Relaxed structures from a DFT study of interstitial Ge at the 90° Shockley partial in Ge (Fd-3m)

They can include metastable forms and reference structures, such as a clean host or a free molecule. Learned potentials proposed many of the starting structures, and made any amorphous part.

The defect in the dipole's cell (Ge577, charge -2), relaxed in r2SCAN:
577
Lattice="19.6782 -19.7375 0.0104 21.9969 19.7375 -0.0297 0 0 16.0607" pbc="T T T"
Ge 20.515 -16.856 0.013
Ge 22.794 -16.023 0.01
Ge 22.698 -13.567 0.006
Ge 18.072 -12.727 0.006
Ge 24.974 -12.707 0.002
Ge 11.016 -10.29 0.006
Ge 18.03 -10.26 0.004
Ge 24.937 -10.271 -0.002
Ge 20.348 -9.446 0.003
Ge 20.37 -6.984 0.005
Ge 29.54 -6.279 -0.004
Ge 15.73 -6.151 -0.001
Ge 22.69 -6.165 0.002
Ge 8.61 -6.144 0.002
Ge 29.58 -3.871 0.003
Ge 15.828 -3.683 0.001
Ge 22.79 -3.703 0.005
Ge 36.284 -3.735 -0.004
Ge 3.829 -2.88 0.018
Ge 18.198 -2.873 0.003
Ge 25.109 -2.867 0.001
Ge 31.808 -2.92 0.009
Ge 18.507 -0.42 0.008
Ge 25.539 -0.427 0.012
Ge 38.292 -0.415 -0.016
Ge 1.147 0.417 0.04
Ge 20.841 0.416 -0.003
Ge 28.29 2.748 0.009
Ge 7.679 2.915 -0.007
Ge 21.162 2.868 0.005
Ge 35.555 2.873 -0.016
Ge 14.36 3.021 0.015
Ge 30.722 3.526 0.026
Ge 23.518 3.689 0.011
Ge 37.859 3.724 -0.021
Ge 16.66 3.774 0.003
Ge 30.692 6.045 0
Ge 16.723 6.211 0
Ge 23.624 6.153 0
Ge 33.027 6.946 -0.018
Ge 19.031 7.011 -0.005
Ge 25.974 6.951 0.005
Ge 25.992 9.426 -0.006
Ge 19.048 9.459 -0.007
Ge 14.461 10.255 -0.013
Ge 21.353 10.284 -0.01
Ge 28.321 10.26 -0.007
Ge 14.426 12.682 -0.008
Ge 21.313 12.743 -0.013
Ge 28.288 12.737 -0.016
Ge 16.698 13.551 -0.014
Ge 23.62 13.561 -0.015
Ge 23.522 16.022 -0.015
Ge 18.874 16.853 -0.018
Ge 3.507 -0.415 0.086
Ge 7.952 0.447 0.07
Ge 13.912 0.646 0.275
Ge 11.598 0.654 1.308
Ge 32.565 0.363 1.847
Ge 11.045 3.007 1.841
Ge 12.196 -6.078 1.938
Ge 12.229 -3.574 1.872
Ge 8.722 7.067 1.933
Ge 17.061 -16.84 2.02
Ge 19.353 -16.013 2.021
Ge 19.243 -13.556 2.015
Ge 26.131 -13.529 1.995
Ge 14.572 -12.726 2.014
Ge 21.542 -12.738 2.011
Ge 21.496 -10.284 2.009
Ge 14.536 -10.249 2.005
Ge 28.377 -10.25 1.975
Ge 23.794 -9.46 2.009
Ge 30.693 -9.495 1.995
Ge 9.844 -9.434 2.015
Ge 16.865 -9.432 2.016
Ge 30.676 -7.079 1.999
Ge 16.883 -6.961 2.019
Ge 23.805 -7.017 2.01
Ge 9.843 -6.926 2.004
Ge 19.223 -6.157 2.016
Ge 26.106 -6.219 1.997
Ge 32.959 -6.248 2
Ge 26.155 -3.783 1.999
Ge 32.895 -3.825 1.994
Ge 5.032 -3.692 2.03
Ge 19.322 -3.693 2.023
Ge 28.457 -3.065 2.008
Ge 21.667 -2.874 2.016
Ge 35.132 -2.912 2.001
Ge 7.354 -2.828 2.041
Ge 14.671 -2.812 1.986
Ge 21.926 -0.417 2.01
Ge 34.875 -0.444 1.973
Ge 17.479 0.428 2.038
Ge 24.283 0.394 1.963
Ge 39.377 0.431 1.996
Ge 24.681 2.841 2.005
Ge 32.026 2.774 2.031
Ge 4.272 2.885 2.013
Ge 17.722 2.885 2.012
Ge 27.101 3.602 2.013
Ge 20.046 3.707 2.011
Ge 34.331 3.691 1.998
Ge 6.516 3.767 1.978
Ge 13.275 3.902 1.994
Ge 27.159 6.095 1.995
Ge 20.153 6.165 2.003
Ge 34.25 6.163 1.992
Ge 13.304 6.307 2.003
Ge 29.519 6.917 2.004
Ge 22.477 6.989 2.002
Ge 15.61 7.052 2.005
Ge 29.513 9.42 1.989
Ge 15.605 9.483 2.006
Ge 22.505 9.452 1.998
Ge 17.902 10.29 1.995
Ge 24.829 10.27 1.996
Ge 17.857 12.734 1.989
Ge 24.797 12.739 1.995
Ge 20.145 13.567 1.991
Ge 27.117 13.575 1.995
Ge 20.043 16.021 1.985
Ge 22.327 16.85 1.987
Ge 22.022 19.315 2.001
Ge 28.954 -0.689 2.118
Ge 15.168 -0.382 2.081
Ge 4.679 0.434 2.092
Ge 7.09 -0.356 2.197
Ge 31.114 -0.652 3.445
Ge 11.739 -0.355 3.608
Ge 11.126 -2.763 3.908
Ge 9.892 3.858 3.862
Ge 9.88 6.281 3.917
Ge 20.521 -16.851 4.032
Ge 22.799 -16.012 4.031
Ge 15.762 -13.55 4.023
Ge 22.696 -13.562 4.022
Ge 18.074 -12.731 4.025
Ge 24.982 -12.733 4.014
Ge 11.02 -10.284 4.021
Ge 18.033 -10.267 4.02
Ge 24.937 -10.292 4.013
Ge 20.349 -9.455 4.019
Ge 27.228 -9.472 3.993
Ge 13.347 -9.409 4.004
Ge 20.37 -6.995 4.02
Ge 27.219 -7.048 4.007
Ge 13.353 -6.911 3.983
Ge 29.53 -6.318 4.014
Ge 22.685 -6.174 4.019
Ge 8.681 -6.058 4.024
Ge 15.713 -6.12 4.025
Ge 29.544 -3.919 4.008
Ge 22.783 -3.718 4.023
Ge 36.307 -3.743 3.991
Ge 15.781 -3.641 4.035
Ge 8.667 -3.537 4.02
Ge 31.762 -2.967 3.967
Ge 3.798 -2.889 4.027
Ge 18.171 -2.858 4.031
Ge 25.102 -2.91 4.019
Ge 25.306 -0.452 3.988
Ge 3.479 -0.424 4.037
Ge 38.285 -0.41 4.009
Ge 27.632 0.28 3.964
Ge 1.152 0.422 4.018
Ge 20.832 0.419 4.043
Ge 35.947 0.431 3.975
Ge 28.238 2.711 4.034
Ge 14.298 2.911 3.977
Ge 21.168 2.871 4.015
Ge 35.556 2.89 4.011
Ge 7.629 3.016 4.013
Ge 16.609 3.718 4.013
Ge 23.524 3.69 4.002
Ge 37.864 3.721 4.002
Ge 30.702 6.023 3.989
Ge 16.703 6.173 4.008
Ge 23.635 6.158 4.003
Ge 19.014 6.989 4.007
Ge 25.987 6.961 3.992
Ge 33.024 6.96 3.995
Ge 12.168 7.075 4.008
Ge 19.037 9.442 3.999
Ge 26.011 9.444 3.996
Ge 12.157 9.493 4.011
Ge 14.456 10.293 4.012
Ge 21.343 10.271 4.003
Ge 28.349 10.283 3.995
Ge 14.419 12.729 4.014
Ge 21.302 12.73 3.997
Ge 28.339 12.782 3.995
Ge 16.707 13.55 3.992
Ge 23.607 13.551 3.999
Ge 23.5 16.01 3.995
Ge 18.889 16.858 3.993
Ge 18.471 -0.404 4.092
Ge 14.032 0.449 4.062
Ge 30.722 3.466 4.078
Ge 8.058 0.628 4.3
Ge 10.364 0.644 5.344
Ge 30.599 0.481 5.498
Ge 10.93 2.985 5.869
Ge 17.049 -16.852 6.048
Ge 19.344 -16.022 6.044
Ge 19.239 -13.563 6.037
Ge 26.131 -13.511 6.036
Ge 14.576 -12.711 6.025
Ge 21.539 -12.743 6.034
Ge 21.491 -10.289 6.031
Ge 28.389 -10.254 5.995
Ge 14.541 -10.24 6.011
Ge 23.791 -9.468 6.022
Ge 30.692 -9.459 6.028
Ge 9.838 -9.444 6.027
Ge 16.869 -9.43 6.024
Ge 16.89 -6.965 6.022
Ge 23.797 -7.025 6.029
Ge 30.678 -7.039 6.032
Ge 9.84 -6.939 6.029
Ge 19.226 -6.161 6.025
Ge 26.097 -6.225 6.019
Ge 32.945 -6.166 6.018
Ge 12.187 -6.088 6.007
Ge 26.158 -3.795 6.036
Ge 5.014 -3.716 6.023
Ge 19.327 -3.701 6.027
Ge 32.905 -3.711 6.021
Ge 12.214 -3.586 5.984
Ge 28.47 -3.082 6.027
Ge 21.668 -2.876 6.027
Ge 35.187 -2.932 6.004
Ge 7.314 -2.825 6.015
Ge 28.573 -0.676 6.009
Ge 34.921 -0.484 5.976
Ge 21.946 -0.422 6.035
Ge 24.272 0.409 6.017
Ge 39.422 0.425 6.005
Ge 4.279 2.898 6.027
Ge 17.707 2.879 6.026
Ge 24.649 2.857 6.015
Ge 27.041 3.642 5.989
Ge 13.24 3.746 5.995
Ge 20.042 3.699 6.02
Ge 34.329 3.713 6.02
Ge 6.528 3.792 6.041
Ge 27.143 6.121 5.998
Ge 13.275 6.191 5.998
Ge 20.15 6.162 6.015
Ge 34.261 6.182 5.998
Ge 29.508 6.92 5.979
Ge 15.578 7.007 6.011
Ge 22.479 6.979 6.011
Ge 8.739 7.051 5.952
Ge 22.503 9.443 6.008
Ge 29.508 9.418 6
Ge 15.59 9.451 6.01
Ge 17.894 10.264 6.003
Ge 24.829 10.255 6.005
Ge 17.858 12.709 5.992
Ge 24.79 12.724 6.002
Ge 20.146 13.557 6.005
Ge 27.107 13.555 6.001
Ge 20.051 16.014 5.999
Ge 22.337 16.849 6.007
Ge 22.084 19.322 6.017
Ge 14.624 -2.811 6.068
Ge 6.808 -0.386 6.125
Ge 4.507 0.43 6.068
Ge 17.303 0.435 6.103
Ge 32.003 2.796 6.147
Ge 14.882 -0.343 6.205
Ge 32.718 0.412 6.614
Ge 10.228 -0.388 7.62
Ge 10.845 -2.801 7.915
Ge 9.896 3.844 7.909
Ge 22.803 -16.016 8.046
Ge 15.742 -13.566 8.037
Ge 22.708 -13.558 8.039
Ge 18.058 -12.737 8.043
Ge 24.984 -12.693 8.036
Ge 11.007 -10.299 8.038
Ge 18.021 -10.27 8.038
Ge 24.951 -10.252 8.032
Ge 13.343 -9.451 8.019
Ge 20.34 -9.452 8.037
Ge 27.252 -9.433 8.004
Ge 13.372 -6.963 7.998
Ge 20.36 -6.991 8.039
Ge 27.265 -6.994 8.022
Ge 15.724 -6.155 8.032
Ge 22.68 -6.171 8.036
Ge 29.577 -6.2 8.04
Ge 8.608 -6.145 8.033
Ge 36.322 -3.8 8
Ge 8.523 -3.669 8.025
Ge 15.823 -3.686 8.034
Ge 22.774 -3.712 8.042
Ge 3.828 -2.884 8.048
Ge 18.193 -2.876 8.036
Ge 25.095 -2.892 8.037
Ge 18.509 -0.422 8.044
Ge 25.322 -0.433 8.044
Ge 38.34 -0.43 8.008
Ge 27.652 0.35 7.996
Ge 20.843 0.417 8.035
Ge 36.021 0.36 7.976
Ge 28.166 2.789 7.999
Ge 35.528 2.809 8.017
Ge 7.681 2.916 8.023
Ge 21.159 2.87 8.032
Ge 14.364 3.019 8.043
Ge 30.59 3.583 8.039
Ge 23.515 3.689 8.029
Ge 37.829 3.702 8.029
Ge 16.665 3.775 8.03
Ge 30.65 6.082 8.01
Ge 16.725 6.214 8.022
Ge 23.626 6.153 8.022
Ge 9.872 6.265 7.96
Ge 25.977 6.948 8.014
Ge 33.005 6.933 8.003
Ge 12.172 7.038 8
Ge 19.034 7.013 8.022
Ge 25.991 9.423 8.016
Ge 12.163 9.458 8.004
Ge 19.047 9.463 8.018
Ge 28.325 10.243 8.013
Ge 14.452 10.285 8.01
Ge 21.356 10.279 8.017
Ge 14.414 12.724 8.011
Ge 21.313 12.737 8.014
Ge 28.289 12.725 8.011
Ge 16.716 13.509 8.001
Ge 23.621 13.555 8.014
Ge 23.521 16.016 8.015
Ge 18.893 16.839 8.006
Ge 20.527 -16.854 8.051
Ge 29.617 -3.758 8.065
Ge 31.916 -2.934 8.125
Ge 3.522 -0.417 8.123
Ge 1.171 0.419 8.084
Ge 7.951 0.447 8.102
Ge 13.917 0.644 8.305
Ge 32.552 -0.633 8.792
Ge 11.601 0.653 9.334
Ge 12.226 -3.575 9.903
Ge 34.823 -0.633 9.862
Ge 11.048 3.005 9.869
Ge 17.063 -16.853 10.048
Ge 19.245 -13.557 10.045
Ge 26.134 -13.529 10.027
Ge 14.506 -12.799 10.041
Ge 21.545 -12.731 10.043
Ge 14.5 -10.301 10.035
Ge 21.505 -10.274 10.039
Ge 28.379 -10.25 10.007
Ge 16.837 -9.464 10.046
Ge 30.693 -9.5 10.022
Ge 9.838 -9.436 10.045
Ge 23.806 -9.44 10.04
Ge 30.682 -7.084 10.028
Ge 23.826 -6.989 10.04
Ge 9.84 -6.928 10.036
Ge 19.207 -6.17 10.049
Ge 26.134 -6.172 10.03
Ge 12.192 -6.08 9.97
Ge 26.212 -3.72 10.038
Ge 35.23 -3.033 10.036
Ge 14.668 -2.813 10.018
Ge 28.708 -0.459 10.01
Ge 39.39 0.419 10.028
Ge 4.279 2.884 10.046
Ge 17.726 2.886 10.042
Ge 24.648 2.855 10.044
Ge 34.172 3.512 10.011
Ge 27.049 3.635 10.041
Ge 20.052 3.708 10.045
Ge 6.52 3.767 10.009
Ge 13.279 3.898 10.022
Ge 34.162 6.041 10.01
Ge 27.135 6.117 10.031
Ge 20.156 6.168 10.033
Ge 13.307 6.302 10.03
Ge 29.496 6.924 10.038
Ge 22.483 6.985 10.034
Ge 8.723 7.067 9.964
Ge 15.611 7.052 10.026
Ge 22.505 9.449 10.029
Ge 29.506 9.424 10.028
Ge 15.606 9.484 10.022
Ge 17.906 10.284 10.029
Ge 24.832 10.261 10.027
Ge 17.859 12.726 10.027
Ge 24.796 12.732 10.026
Ge 20.148 13.557 10.022
Ge 27.118 13.567 10.024
Ge 20.045 16.007 10.017
Ge 22.328 16.843 10.02
Ge 22.033 19.309 10.036
Ge 19.354 -16.014 10.054
Ge 16.866 -6.984 10.051
Ge 32.972 -6.292 10.078
Ge 32.962 -3.879 10.1
Ge 5.031 -3.699 10.061
Ge 19.309 -3.703 10.057
Ge 21.653 -2.879 10.052
Ge 28.524 -2.924 10.065
Ge 7.351 -2.83 10.071
Ge 15.171 -0.382 10.114
Ge 21.902 -0.419 10.069
Ge 4.684 0.433 10.129
Ge 17.483 0.429 10.074
Ge 24.248 0.41 10.062
Ge 31.687 2.772 10.099
Ge 7.093 -0.358 10.231
Ge 31.004 0.377 10.303
Ge 11.737 -0.355 11.636
Ge 11.123 -2.762 11.938
Ge 35.829 0.353 11.927
Ge 9.894 3.852 11.891
Ge 9.88 6.274 11.946
Ge 15.738 -13.582 12.043
Ge 22.7 -13.56 12.05
Ge 18.056 -12.748 12.048
Ge 24.985 -12.729 12.043
Ge 11.007 -10.305 12.046
Ge 18.024 -10.281 12.047
Ge 24.942 -10.285 12.042
Ge 20.344 -9.458 12.046
Ge 27.232 -9.464 12.022
Ge 13.333 -9.428 12.032
Ge 20.371 -6.996 12.047
Ge 27.227 -7.037 12.035
Ge 13.345 -6.923 12.011
Ge 29.537 -6.305 12.027
Ge 22.689 -6.165 12.047
Ge 29.561 -3.899 12.045
Ge 22.791 -3.707 12.05
Ge 25.113 -2.883 12.048
Ge 38.221 -0.43 11.99
Ge 35.503 2.824 11.999
Ge 14.299 2.911 12.008
Ge 7.631 3.012 12.043
Ge 16.611 3.719 12.041
Ge 37.822 3.687 12.009
Ge 16.704 6.174 12.033
Ge 23.633 6.159 12.046
Ge 33.004 6.923 12.026
Ge 19.016 6.991 12.041
Ge 25.985 6.959 12.046
Ge 12.169 7.064 12.034
Ge 19.036 9.445 12.038
Ge 26.009 9.442 12.037
Ge 12.159 9.478 12.035
Ge 14.468 10.25 12.047
Ge 21.343 10.269 12.037
Ge 28.347 10.282 12.037
Ge 21.301 12.728 12.033
Ge 28.337 12.781 12.03
Ge 16.716 13.524 12.048
Ge 23.607 13.547 12.031
Ge 23.499 16.006 12.029
Ge 18.897 16.848 12.029
Ge 20.528 -16.853 12.059
Ge 22.803 -16.012 12.06
Ge 8.679 -6.058 12.055
Ge 15.704 -6.129 12.056
Ge 36.328 -3.775 12.074
Ge 15.775 -3.646 12.066
Ge 8.665 -3.537 12.05
Ge 31.802 -3.009 12.094
Ge 3.797 -2.891 12.057
Ge 18.165 -2.86 12.064
Ge 3.477 -0.426 12.071
Ge 18.468 -0.404 12.134
Ge 25.361 -0.426 12.064
Ge 27.706 0.34 12.081
Ge 1.148 0.42 12.055
Ge 14.029 0.449 12.092
Ge 20.832 0.419 12.103
Ge 28.173 2.788 12.079
Ge 21.168 2.871 12.057
Ge 30.607 3.59 12.138
Ge 23.526 3.691 12.061
Ge 30.647 6.085 12.078
Ge 14.442 12.67 12.065
Ge 8.059 0.625 12.332
Ge 31.248 -0.644 12.503
Ge 10.364 0.642 13.376
Ge 29.045 -0.661 13.894
Ge 10.93 2.983 13.9
Ge 14.565 -12.733 14.048
Ge 14.532 -10.256 14.037
Ge 28.384 -10.267 14.021
Ge 23.798 -9.457 14.048
Ge 30.687 -9.478 14.045
Ge 30.671 -7.064 14.049
Ge 16.887 -6.973 14.049
Ge 26.115 -6.195 14.044
Ge 12.186 -6.088 14.035
Ge 12.213 -3.586 14.013
Ge 28.495 -3.037 14.049
Ge 35.134 -2.924 14.048
Ge 7.314 -2.825 14.046
Ge 34.894 -0.457 14.014
Ge 39.354 0.414 14.012
Ge 13.239 3.746 14.025
Ge 34.327 3.681 14.03
Ge 13.275 6.19 14.03
Ge 20.148 6.162 14.049
Ge 34.245 6.153 14.031
Ge 8.736 7.041 13.979
Ge 15.582 6.991 14.044
Ge 15.598 9.428 14.049
Ge 22.501 9.445 14.044
Ge 17.894 10.264 14.049
Ge 24.827 10.257 14.043
Ge 24.789 12.726 14.036
Ge 20.144 13.561 14.041
Ge 27.105 13.56 14.033
Ge 20.049 16.02 14.043
Ge 22.335 16.85 14.041
Ge 22.041 19.32 14.036
Ge 17.039 -16.856 14.054
Ge 19.338 -16.025 14.061
Ge 19.237 -13.564 14.058
Ge 26.128 -13.517 14.064
Ge 21.538 -12.741 14.058
Ge 21.496 -10.283 14.056
Ge 9.841 -9.446 14.058
Ge 16.863 -9.441 14.051
Ge 23.813 -7.007 14.053
Ge 9.84 -6.94 14.057
Ge 32.96 -6.253 14.065
Ge 19.226 -6.163 14.053
Ge 26.179 -3.753 14.058
Ge 32.899 -3.831 14.095
Ge 5.012 -3.712 14.053
Ge 19.33 -3.701 14.054
Ge 21.674 -2.873 14.058
Ge 14.622 -2.811 14.098
Ge 21.985 -0.421 14.081
Ge 4.506 0.428 14.099
Ge 17.293 0.438 14.135
Ge 24.334 0.396 14.104
Ge 32.015 2.792 14.071
Ge 4.279 2.895 14.056
Ge 17.703 2.882 14.059
Ge 24.663 2.851 14.074
Ge 27.059 3.632 14.099
Ge 20.039 3.701 14.057
Ge 6.528 3.788 14.07
Ge 27.137 6.114 14.065
Ge 29.491 6.937 14.078
Ge 22.476 6.982 14.051
Ge 29.505 9.432 14.053
Ge 17.858 12.712 14.053
Ge 6.807 -0.387 14.157
Ge 14.875 -0.342 14.236
Ge 32.612 0.38 14.159
Ge 10.229 -0.389 15.652
Ge 10.846 -2.801 15.945
Ge 9.894 3.843 15.939
Ge 27.234 -9.462 16.029
Ge 13.353 -9.443 16.048
Ge 13.377 -6.958 16.025
Ge 27.233 -7.034 16.046
Ge 31.322 -0.491 16.005
Ge 28.049 0.25 16.033
Ge 35.967 0.413 16.025
Ge 9.87 6.263 15.99
Ge 12.168 7.04 16.031
Ge 12.159 9.46 16.034
Ge 15.758 -13.546 16.063
Ge 8.524 -3.668 16.055
